Relaxed structures from a DFT study of interstitial H near the interface of SiO2 on 4H-SiC(1-100)

They can include metastable forms and reference structures, such as a clean host or a free molecule. Learned potentials proposed many of the starting structures, and made any amorphous part.

A periodic cell (C80H5O69Si112, net moment 1 μB), relaxed in r2SCAN:
266
Lattice="12.3112 0 0 0 10.0772 0 -0.1149 0.7693 25.09" pbc="T T T"
C 4.617 7.195 0.143
Si 7.631 5.169 0.176
Si 4.538 5.28 0.156
C 7.766 7.074 0.2
C 1.504 7.191 0.237
H 3.054 10.037 0.167
Si 10.761 5.151 0.34
Si 1.492 5.301 0.308
C 10.749 7.043 0.362
C 6.085 4.58 1.044
Si 6.173 7.776 1.049
Si 6.109 2.697 1.131
Si 3.041 2.789 1.111
C 9.164 4.548 1.12
Si 3.072 7.77 1.123
Si -0.003 2.66 1.154
Si 9.197 2.704 1.22
C 0.001 4.545 1.168
C 3.05 4.683 1.174
Si 9.223 7.764 1.192
Si 12.292 7.769 1.173
C 3.059 9.638 1.191
C 12.248 9.648 1.186
C 6.18 9.66 1.153
C 9.205 9.66 1.172
Si 1.515 0.203 2.033
Si 4.608 0.211 2.017
C 1.544 2.095 2.023
C 4.565 2.109 2
Si 7.678 0.196 2.083
Si 10.736 0.194 2.089
C 7.646 2.093 2.064
C 10.756 2.089 2.067
C 6.162 7.124 2.848
Si -0.012 5.21 2.942
Si 6.125 5.224 2.868
Si 9.194 5.22 2.908
Si 3.066 5.258 2.938
C -0.011 7.111 2.934
C 3.073 7.146 2.911
C 9.22 7.116 2.943
Si 1.533 2.715 3.809
Si 4.588 2.718 3.796
Si 7.666 2.714 3.826
Si 10.757 2.712 3.83
C 1.533 4.605 3.829
C 4.604 4.609 3.804
C 7.658 4.602 3.797
C 10.742 4.599 3.81
Si 7.677 7.744 3.806
Si 10.762 7.741 3.828
Si 1.532 7.756 3.813
Si 4.621 7.76 3.779
C 1.519 9.644 3.813
C 4.613 9.649 3.801
C 7.683 9.632 3.841
C 10.751 9.63 3.847
Si -0.012 0.193 4.712
Si 3.066 0.193 4.695
Si 6.14 0.196 4.707
Si 9.218 0.191 4.728
C -0.01 2.09 4.701
C 3.062 2.089 4.699
C 6.128 2.09 4.695
C 9.214 2.089 4.715
Si 1.533 5.235 5.602
Si 4.612 5.236 5.585
Si 7.674 5.235 5.584
Si 10.753 5.234 5.589
C 1.535 7.13 5.596
C 4.618 7.132 5.569
C 7.682 7.127 5.584
C 10.764 7.125 5.601
Si -0.012 2.715 6.474
Si 3.065 2.714 6.474
Si 6.142 2.714 6.468
Si 9.224 2.715 6.491
C -0.015 4.604 6.471
C 3.077 4.605 6.494
C 6.142 4.602 6.479
C 9.216 4.604 6.48
Si -0.008 7.753 6.486
Si 3.08 7.751 6.478
Si 6.151 7.754 6.474
Si 9.222 7.753 6.481
C -0.009 9.64 6.487
C 3.067 9.64 6.477
C 6.148 9.642 6.481
C 9.227 9.642 6.499
C 4.607 2.088 7.342
C 1.518 2.089 7.359
C 7.681 2.093 7.366
C 10.772 2.096 7.383
Si 1.527 10.271 7.371
Si 4.608 10.268 7.36
Si 7.687 10.275 7.375
Si 10.771 10.277 7.382
Si -0.01 5.237 8.243
C 6.161 7.126 8.248
Si 3.083 5.231 8.285
Si 6.148 5.234 8.26
Si 9.225 5.237 8.264
C -0.009 7.13 8.266
C 3.086 7.126 8.269
C 9.226 7.131 8.257
Si 1.513 2.706 9.131
Si 4.615 2.713 9.102
Si 7.684 2.723 9.143
C 1.515 4.597 9.136
C 7.68 4.611 9.148
C 10.778 4.613 9.144
Si 1.535 7.753 9.145
C 4.617 9.625 9.131
C 7.697 9.644 9.148
Si 10.78 2.723 9.169
C 4.633 4.602 9.192
Si 4.641 7.74 9.152
Si 7.694 7.755 9.151
Si 10.755 7.761 9.152
C 1.524 9.639 9.153
C 10.779 9.65 9.158
C 3.073 2.057 9.939
C 6.13 2.084 9.991
C 9.229 2.093 10.015
Si 3.08 10.236 10.017
Si 6.148 10.274 10.01
Si 9.241 10.289 10.034
C 0.008 2.105 10.106
Si -0.004 10.278 10.076
Si 1.504 5.242 10.9
Si 7.68 5.25 10.944
Si 10.779 5.262 10.933
C 1.534 7.133 10.924
C 4.68 7.118 10.946
C 7.701 7.148 10.939
C 10.738 7.155 10.943
Si 4.665 5.225 11.019
Si 3.055 2.704 11.646
C 9.241 4.533 11.603
Si 6.091 2.687 11.756
Si 9.245 2.698 11.805
C 3.033 4.595 11.751
Si 3.119 7.704 11.782
Si -0.023 7.77 11.784
Si 6.194 7.805 11.839
Si 9.214 7.838 11.828
C 3.093 9.574 11.801
C 6.154 9.68 11.779
C 9.248 9.708 11.814
Si 0.007 2.753 11.926
C -0.03 4.65 11.89
C -0.007 9.627 11.871
C 6.229 4.56 11.95
C 7.647 2.117 12.631
C 1.625 2.033 12.672
C 4.53 2.105 12.651
C 10.763 2.087 12.723
Si 1.577 10.209 12.688
Si 4.607 10.284 12.677
Si 7.68 10.323 12.675
Si 10.778 10.29 12.786
O 3.237 6.93 13.24
O 12.182 7.109 13.285
Si 2.908 5.344 13.453
O 6.42 7.45 13.456
O 9.057 7.582 13.457
Si 0.017 5.51 13.571
Si 6.991 4.425 13.746
H 9.143 5.257 13.744
H 10.701 2.465 13.753
O 7.452 2.836 13.882
O 2.108 2.434 14.008
O 8.276 5.325 14.147
H 4.636 9.807 14.078
Si 3.737 2.769 14.199
O 1.474 5.259 14.186
O 1.714 9.671 14.212
O 7.657 9.673 14.172
Si 7.713 8.035 14.308
O 3.818 4.393 14.367
O 10.817 9.822 14.359
O 11.273 5.065 14.727
O 6.078 4.708 15.008
O 4.269 2.155 15.579
Si 1.73 8.966 15.662
O 2.778 7.721 15.763
O 7.654 7.772 15.899
O 0.204 8.484 15.946
Si 11.162 9.386 15.887
Si 11.268 4.659 16.31
O 10.968 3.068 16.405
Si 5.958 5.071 16.554
O 5.058 6.42 16.618
O 9.936 8.639 16.599
O 11.483 0.59 16.802
O 2.207 10.078 16.756
Si 3.93 7.519 16.902
Si 4.116 2.842 17.044
O 2.852 3.851 17.065
O 0.382 4.927 17.064
O 7.426 5.196 17.14
O 10.086 5.435 17.063
Si 8.476 8.316 17.219
O 4.542 9.026 17.185
O 5.351 3.809 17.378
Si 11.631 2.022 17.454
O 0.857 2.433 17.731
Si 1.443 3.943 17.818
Si 3.469 10.129 17.783
O 7.747 9.609 17.933
O 4.015 1.556 18.021
Si 8.748 5.493 17.969
O 3.138 7.09 18.255
O 8.604 7.096 18.318
O 10.948 2.143 18.907
O 8.827 4.337 19.122
O 3.042 9.562 19.243
O 1.713 4.383 19.35
Si 7.988 10.178 19.47
Si 3.256 7.987 19.6
O 9.56 9.755 19.593
O 7.859 1.76 19.765
O 4.764 7.774 20.137
Si 8.517 3.23 20.3
O 11.66 8.139 20.365
O 6.979 9.293 20.439
Si 11.234 2.154 20.507
O 2.051 7.535 20.547
Si 10.638 9.364 20.73
Si 1.151 4.339 20.867
O 0.165 3.063 20.986
Si 6.073 8.053 21.043
O 11.502 10.712 21.011
O 9.865 2.784 21.09
O 0.31 5.715 21.11
Si 0.557 7.318 21.113
O 6.894 6.658 21.216
O 7.753 4.172 21.423
O 2.399 4.146 21.925
O 9.639 8.996 21.939
Si 7.776 5.644 22.143
O 9.212 6.438 22.325
O 5.477 8.337 22.512
O 0.578 7.905 22.606
Si 9.347 7.9 23.056
O 2.932 8.963 23.104
Si 2.735 4.512 23.47
Si 1.405 8.799 23.646
Si 4.473 8.93 23.604
O 4.091 5.421 23.734
O 7.305 5.472 23.702
O 0.779 10.318 23.68
O 4.971 10.494 23.73
O 7.654 0.905 23.851
O 10.504 0.881 23.881
O 1.46 5.433 23.897
O 7.973 8.248 23.895
H 10.702 5.504 24.019
O 10.623 8.135 24.035
Si 6.178 1.119 24.547
Si 11.992 1.049 24.558
Si 9.079 1.212 24.592
O 2.86 3.268 24.552
O 5.966 2.729 24.742
O -0.084 2.668 24.761
O 9.088 2.834 24.808

A periodic cell (C80H5O69Si112, net moment 1 μB), relaxed in r2SCAN:
266
Lattice="12.3112 0 0 0 10.0772 0 -0.1149 0.7693 25.09" pbc="T T T"
Si 7.627 5.17 0.194
Si 4.532 5.281 0.177
C 7.763 7.075 0.208
C 1.493 7.186 0.241
C 4.608 7.195 0.158
H 3.038 10.033 0.175
Si 1.482 5.296 0.316
Si 10.752 5.147 0.354
C 10.745 7.039 0.376
Si 6.099 2.695 1.141
Si 3.03 2.786 1.126
C 9.156 4.544 1.132
C 6.078 4.579 1.056
Si 3.059 7.766 1.133
Si 6.165 7.776 1.058
Si 9.188 2.7 1.23
Si 12.298 2.654 1.163
C 12.304 4.54 1.177
C 3.038 4.679 1.186
Si 9.216 7.762 1.202
Si 12.284 7.764 1.187
C 3.046 9.634 1.199
C 12.237 9.642 1.196
C 6.17 9.659 1.162
C 9.195 9.657 1.181
Si 1.502 0.198 2.045
Si 4.595 0.207 2.025
C 1.532 2.091 2.034
C 4.554 2.106 2.008
Si 7.668 0.193 2.094
Si 10.726 0.19 2.1
C 7.636 2.09 2.071
C 10.746 2.085 2.075
Si 6.112 5.221 2.88
Si 9.183 5.216 2.92
C 3.056 7.142 2.919
C 6.15 7.12 2.855
C 12.289 7.105 2.945
Si 12.286 5.205 2.952
Si 3.048 5.254 2.951
C 9.209 7.112 2.951
Si 1.515 2.71 3.821
Si 4.573 2.713 3.803
Si 7.653 2.708 3.833
Si 10.743 2.706 3.839
C 1.514 4.599 3.845
C 4.587 4.604 3.81
C 7.646 4.597 3.805
C 10.73 4.594 3.82
Si 7.665 7.739 3.815
Si 10.75 7.736 3.84
Si 1.516 7.751 3.827
Si 4.605 7.756 3.786
C 1.503 9.639 3.823
C 4.596 9.645 3.806
C 7.67 9.627 3.849
C 10.738 9.624 3.856
Si 3.049 0.187 4.703
Si 6.125 0.188 4.712
Si 9.204 0.183 4.739
Si 12.282 0.186 4.725
C 3.046 2.084 4.705
C 6.114 2.083 4.696
C 9.201 2.081 4.72
C 12.284 2.085 4.715
Si 1.506 5.23 5.62
Si 4.589 5.231 5.588
Si 7.659 5.229 5.59
Si 10.736 5.228 5.601
C 1.514 7.124 5.608
C 4.598 7.127 5.574
C 7.667 7.121 5.59
C 10.747 7.119 5.611
Si 3.042 2.707 6.478
Si 6.124 2.707 6.466
Si 9.208 2.707 6.495
Si 12.275 2.71 6.49
C 3.053 4.598 6.501
C 6.12 4.595 6.472
C 9.203 4.593 6.485
C 12.268 4.599 6.502
Si -0.03 7.745 6.505
Si 3.059 7.744 6.486
Si 6.134 7.747 6.479
Si 9.206 7.744 6.491
C -0.03 9.633 6.499
C 3.047 9.634 6.485
C 6.129 9.634 6.483
C 9.211 9.634 6.511
C 4.588 2.08 7.337
C 1.495 2.082 7.366
C 7.663 2.084 7.36
C 10.748 2.092 7.401
Si 1.504 10.263 7.382
Si 4.59 10.261 7.362
Si 7.665 10.269 7.377
Si 10.754 10.272 7.401
Si 6.123 5.234 8.24
C 6.149 7.123 8.249
Si 3.053 5.227 8.287
Si 9.207 5.229 8.264
Si 12.26 5.236 8.285
C 3.061 7.12 8.275
C 9.209 7.113 8.259
C 12.27 7.125 8.286
Si 1.485 2.7 9.136
Si 4.591 2.707 9.09
Si 7.667 2.701 9.133
C 7.655 4.591 9.109
Si 4.625 7.734 9.144
C 4.593 9.617 9.134
C 7.663 9.649 9.148
Si 10.747 2.708 9.194
C 1.488 4.591 9.157
C 4.608 4.596 9.177
C 10.726 4.601 9.217
Si 1.507 7.744 9.155
Si 7.703 7.77 9.165
Si 10.704 7.771 9.188
C 1.502 9.63 9.165
C 10.771 9.654 9.176
C 3.051 2.047 9.925
C 6.106 2.073 9.974
C 9.196 2.072 10.038
Si 3.058 10.224 10.017
Si 6.124 10.267 9.999
C -0.015 2.101 10.121
Si 9.216 10.224 10.055
Si -0.022 10.275 10.088
Si 7.636 5.226 10.85
Si 1.483 5.236 10.923
C 1.518 7.126 10.941
C 4.659 7.113 10.938
C 7.639 7.111 10.944
Si 4.64 5.221 10.987
Si 10.732 5.252 11.017
C 10.756 7.129 10.975
Si 3.032 2.696 11.621
Si 9.188 7.908 11.577
Si 6.06 2.669 11.724
Si 9.211 2.681 11.805
C 3.03 4.585 11.758
C 9.121 4.575 11.791
Si 3.106 7.697 11.782
Si -0.024 7.763 11.819
Si 6.16 7.802 11.837
C 3.07 9.567 11.808
C 6.139 9.676 11.78
Si -0.013 2.751 11.936
C 6.2 4.543 11.875
C -0.043 4.644 11.941
C -0.024 9.627 11.896
C 9.222 9.722 11.894
C 4.512 2.086 12.607
C 7.602 2.118 12.646
C 1.61 2.045 12.662
C 10.736 2.093 12.735
Si 1.563 10.218 12.701
Si 4.585 10.274 12.665
Si 7.648 10.331 12.691
Si 10.765 10.297 12.819
O 8.685 5.001 13.18
O 3.277 6.925 13.242
O 12.228 7.103 13.326
Si 7.119 4.448 13.533
Si 2.986 5.333 13.462
O 6.361 7.495 13.482
Si 0.082 5.504 13.622
H 8.968 6.475 13.607
O 8.954 7.484 13.611
H 10.671 2.489 13.758
O 7.339 2.852 13.9
O 2.116 2.521 13.964
Si 3.758 2.771 14.137
H 4.623 9.819 14.072
O 1.559 5.245 14.213
O 1.704 9.711 14.236
O 7.63 9.705 14.209
O 4.004 4.4 14.337
Si 7.576 8.101 14.401
O 10.817 9.823 14.39
O 11.363 5.095 14.804
O 6.656 5.137 14.886
O 4.196 2.072 15.501
Si 1.74 8.996 15.68
O 2.77 7.735 15.756
Si 11.166 9.405 15.918
O 7.582 7.821 15.988
O 0.216 8.517 15.991
Si 11.316 4.68 16.372
Si 6.093 5.164 16.405
O 11.003 3.092 16.457
O 5.055 6.409 16.458
O 9.919 8.659 16.599
O 11.476 0.606 16.839
Si 3.968 7.526 16.842
O 2.263 10.097 16.764
Si 4.182 2.836 16.928
O 5.475 3.782 16.968
O 2.94 3.86 17.091
O 0.43 4.93 17.139
O 10.095 5.452 17.081
O 4.608 9.026 17.099
O 7.398 5.279 17.302
Si 8.483 8.354 17.277
Si 11.679 2.036 17.484
O 0.922 2.422 17.71
Si 3.571 10.149 17.733
Si 1.517 3.927 17.837
O 4.156 1.573 17.948
Si 8.787 5.533 18.037
O 7.759 9.647 17.984
O 3.244 7.099 18.232
O 8.67 7.143 18.373
O 11.023 2.169 18.947
O 8.895 4.363 19.17
O 3.175 9.591 19.204
O 1.795 4.335 19.373
Si 8.016 10.211 19.522
Si 3.331 8.013 19.573
O 9.591 9.796 19.62
O 7.888 1.791 19.801
O 4.819 7.779 20.148
Si 8.56 3.25 20.34
O 11.695 8.161 20.346
Si 11.28 2.167 20.55
O 2.086 7.599 20.488
O 7.014 9.32 20.491
Si 10.674 9.377 20.746
Si 1.204 4.344 20.878
O 0.202 3.083 21.031
O 11.54 10.721 21.045
O 9.903 2.791 21.125
O 0.381 5.738 21.065
Si 0.606 7.345 21.079
Si 6.109 8.068 21.077
O 6.934 6.675 21.238
O 7.778 4.182 21.448
O 2.441 4.154 21.941
O 9.674 8.982 21.943
Si 7.799 5.652 22.17
O 9.24 6.432 22.349
O 5.486 8.335 22.537
O 0.609 7.905 22.581
Si 9.374 7.898 23.072
O 2.933 8.965 23.114
Si 2.745 4.512 23.492
Si 4.47 8.93 23.62
O 7.309 5.475 23.717
Si 1.403 8.796 23.651
O 0.769 10.31 23.687
O 4.965 10.495 23.739
O 4.096 5.423 23.754
O 7.646 0.903 23.86
O 10.494 0.875 23.89
O 1.459 5.426 23.904
O 7.996 8.245 23.903
H 10.694 5.498 24.034
O 10.651 8.133 24.048
Si 11.983 1.042 24.569
Si 6.17 1.12 24.558
Si 9.07 1.209 24.604
O 2.859 3.264 24.566
O 5.958 2.73 24.75
O -0.092 2.661 24.77
O 9.079 2.832 24.817

A periodic cell (C80H5O69Si112, net moment 1 μB), relaxed in r2SCAN:
266
Lattice="12.3112 0 0 0 10.0772 0 -0.1149 0.7693 25.09" pbc="T T T"
Si 7.629 5.17 0.187
Si 4.536 5.282 0.174
C 7.766 7.075 0.203
C 1.496 7.186 0.236
C 4.611 7.196 0.152
H 3.041 10.034 0.171
Si 10.756 5.148 0.348
Si 1.486 5.296 0.313
C 10.748 7.04 0.369
Si 6.102 2.696 1.136
Si 3.034 2.787 1.126
C 9.159 4.546 1.127
C 6.081 4.581 1.053
Si 3.062 7.768 1.127
Si 6.168 7.777 1.052
Si 9.191 2.702 1.223
Si 12.301 2.655 1.157
C -0.005 4.541 1.173
C 3.041 4.681 1.184
Si 9.219 7.763 1.196
Si 12.287 7.765 1.181
C 3.049 9.636 1.195
C 12.24 9.643 1.19
C 6.173 9.66 1.157
C 9.198 9.659 1.176
Si 1.504 0.2 2.039
Si 4.598 0.209 2.02
C 1.533 2.092 2.031
C 4.558 2.107 2.005
Si 7.67 0.195 2.087
Si 10.729 0.191 2.093
C 7.639 2.091 2.066
C 10.749 2.086 2.07
Si 6.115 5.222 2.874
Si 9.186 5.217 2.914
Si 12.287 5.206 2.947
Si 3.05 5.256 2.947
C 3.058 7.144 2.916
C 6.153 7.122 2.852
C 9.212 7.114 2.946
C 12.29 7.107 2.941
Si 1.517 2.712 3.815
Si 4.576 2.715 3.797
Si 7.656 2.711 3.827
Si 10.746 2.709 3.833
C 1.515 4.602 3.84
C 4.59 4.606 3.804
C 7.65 4.599 3.8
C 10.732 4.596 3.815
Si 7.668 7.741 3.809
Si 10.752 7.738 3.834
Si 1.517 7.753 3.821
Si 4.608 7.758 3.78
C 1.504 9.641 3.819
C 4.599 9.646 3.802
C 7.673 9.629 3.844
C 10.74 9.627 3.851
Si 3.051 0.19 4.696
Si 6.128 0.192 4.705
Si 9.207 0.187 4.732
Si 12.284 0.19 4.72
C 3.048 2.086 4.698
C 6.117 2.086 4.69
C 9.204 2.085 4.716
C 12.285 2.088 4.71
Si 1.506 5.232 5.615
Si 4.591 5.232 5.581
Si 7.662 5.231 5.585
Si 10.738 5.23 5.596
C 1.513 7.127 5.605
C 4.601 7.129 5.569
C 7.67 7.124 5.588
C 10.748 7.121 5.607
Si 3.043 2.711 6.47
Si 6.125 2.709 6.458
Si 9.21 2.712 6.492
Si 12.277 2.713 6.484
C 3.054 4.601 6.491
C 6.122 4.597 6.462
C 9.206 4.601 6.484
C 12.269 4.602 6.498
Si -0.029 7.748 6.5
Si 3.061 7.748 6.478
Si 9.21 7.749 6.49
Si 6.135 7.75 6.471
C -0.03 9.636 6.496
C 3.048 9.636 6.476
C 6.133 9.637 6.478
C 9.214 9.637 6.502
C 4.588 2.083 7.326
C 1.497 2.086 7.358
C 7.665 2.085 7.353
C 10.75 2.096 7.399
Si 1.507 10.268 7.373
Si 4.59 10.264 7.352
Si 7.672 10.268 7.37
Si 10.752 10.274 7.395
Si 6.122 5.229 8.231
C 6.145 7.121 8.241
Si 3.053 5.228 8.277
Si 9.211 5.234 8.268
Si 12.259 5.231 8.286
C -0.036 7.125 8.286
C 3.063 7.122 8.265
C 9.213 7.127 8.269
Si 1.487 2.704 9.128
Si 4.591 2.709 9.079
Si 7.662 2.712 9.122
C 1.49 4.593 9.147
C 7.653 4.6 9.097
Si 1.516 7.748 9.149
Si 4.622 7.736 9.14
C 4.596 9.62 9.12
C 7.68 9.637 9.144
Si 10.751 2.724 9.191
C 4.606 4.598 9.163
C 10.726 4.615 9.223
Si 7.676 7.752 9.15
Si 10.734 7.756 9.183
C 1.502 9.635 9.153
C 10.757 9.645 9.175
C 3.051 2.051 9.915
C 6.107 2.072 9.956
C 9.194 2.084 10.024
Si 3.06 10.231 10.008
Si 6.127 10.266 9.993
Si 9.216 10.279 10.046
C -0.015 2.105 10.111
Si -0.023 10.279 10.084
Si 7.638 5.238 10.843
Si 1.488 5.239 10.915
C 1.523 7.131 10.925
C 4.664 7.115 10.926
C 7.68 7.136 10.937
Si 4.642 5.222 10.977
C 10.718 7.166 10.996
Si 10.716 5.27 11.054
Si 3.034 2.702 11.614
Si 6.061 2.675 11.709
C 3.034 4.59 11.744
Si 9.203 2.683 11.798
C 9.102 4.553 11.771
Si 3.111 7.699 11.775
Si -0.016 7.776 11.809
Si 6.171 7.803 11.83
C 3.074 9.57 11.794
C 6.135 9.676 11.761
C 9.219 9.702 11.839
Si -0.012 2.758 11.932
C 6.195 4.549 11.852
C -0.03 4.649 11.927
Si 9.175 7.828 11.871
C -0.018 9.637 11.881
C 4.513 2.09 12.591
C 7.594 2.115 12.633
C 1.613 2.05 12.655
C 10.733 2.093 12.721
Si 1.57 10.224 12.691
Si 4.589 10.277 12.653
Si 7.643 10.33 12.674
Si 10.762 10.296 12.794
O 8.665 4.922 13.149
H 10.399 5.837 13.127
O 3.283 6.927 13.229
O 0 7.139 13.322
Si 7.117 4.437 13.521
Si 2.986 5.335 13.452
O 6.376 7.496 13.461
O 8.964 7.57 13.507
Si 0.072 5.525 13.618
H 10.664 2.483 13.747
O 7.28 2.826 13.888
O 2.125 2.516 13.957
Si 3.768 2.774 14.129
H 4.625 9.82 14.058
O 1.56 5.241 14.189
O 1.723 9.714 14.222
O 7.602 9.723 14.191
O 4.003 4.402 14.325
Si 7.644 8.094 14.339
O 10.821 9.824 14.366
O 6.623 5.124 14.86
O 11.43 5.118 14.864
O 4.215 2.077 15.491
O 2.795 7.734 15.743
Si 1.762 8.993 15.665
O 7.644 7.814 15.932
Si 11.186 9.41 15.897
O 0.235 8.52 15.968
Si 11.364 4.697 16.42
Si 6.117 5.157 16.391
O 11.036 3.112 16.48
O 5.082 6.404 16.478
O 9.952 8.672 16.606
O 2.286 10.095 16.749
O 11.513 0.622 16.798
Si 3.987 7.519 16.837
Si 4.214 2.831 16.924
O 5.504 3.777 16.974
O 2.972 3.852 17.099
O 10.156 5.473 17.142
O 4.627 9.018 17.099
O 0.477 4.935 17.188
O 7.453 5.258 17.244
Si 8.499 8.353 17.242
Si 11.71 2.034 17.482
O 0.952 2.414 17.726
Si 3.591 10.143 17.723
O 4.186 1.563 17.938
Si 1.558 3.914 17.858
Si 8.806 5.538 18.031
O 7.772 9.644 17.959
O 3.246 7.098 18.222
O 8.658 7.148 18.353
O 11.042 2.141 18.942
O 8.886 4.369 19.171
O 3.184 9.59 19.194
O 1.845 4.311 19.395
Si 8.021 10.203 19.498
Si 3.334 8.011 19.561
O 9.596 9.79 19.612
O 7.893 1.785 19.787
O 4.819 7.771 20.143
Si 8.561 3.245 20.33
O 11.694 8.15 20.346
Si 11.286 2.156 20.544
O 2.088 7.603 20.48
O 7.017 9.312 20.469
Si 10.675 9.37 20.739
Si 1.218 4.33 20.883
O 0.207 3.076 21.027
O 11.541 10.712 21.049
O 9.909 2.786 21.11
O 0.398 5.728 21.059
Si 0.612 7.337 21.073
Si 6.113 8.064 21.063
O 6.936 6.671 21.234
O 7.782 4.172 21.45
O 9.671 8.977 21.937
O 2.448 4.136 21.952
Si 7.801 5.645 22.163
O 9.241 6.426 22.35
O 5.493 8.339 22.526
O 0.616 7.895 22.578
Si 9.375 7.894 23.065
O 2.937 8.964 23.11
Si 2.751 4.507 23.495
Si 1.407 8.792 23.643
Si 4.476 8.929 23.61
O 7.309 5.473 23.713
O 0.771 10.307 23.682
O 4.967 10.496 23.735
O 4.101 5.419 23.755
O 7.648 0.904 23.855
O 10.497 0.875 23.886
O 1.464 5.422 23.904
O 7.998 8.246 23.9
H 10.7 5.498 24.028
O 10.652 8.132 24.042
Si 11.986 1.041 24.561
Si 6.173 1.121 24.552
Si 9.073 1.21 24.597
O 2.865 3.26 24.57
O 5.961 2.731 24.745
O -0.088 2.661 24.765
O 9.083 2.833 24.811
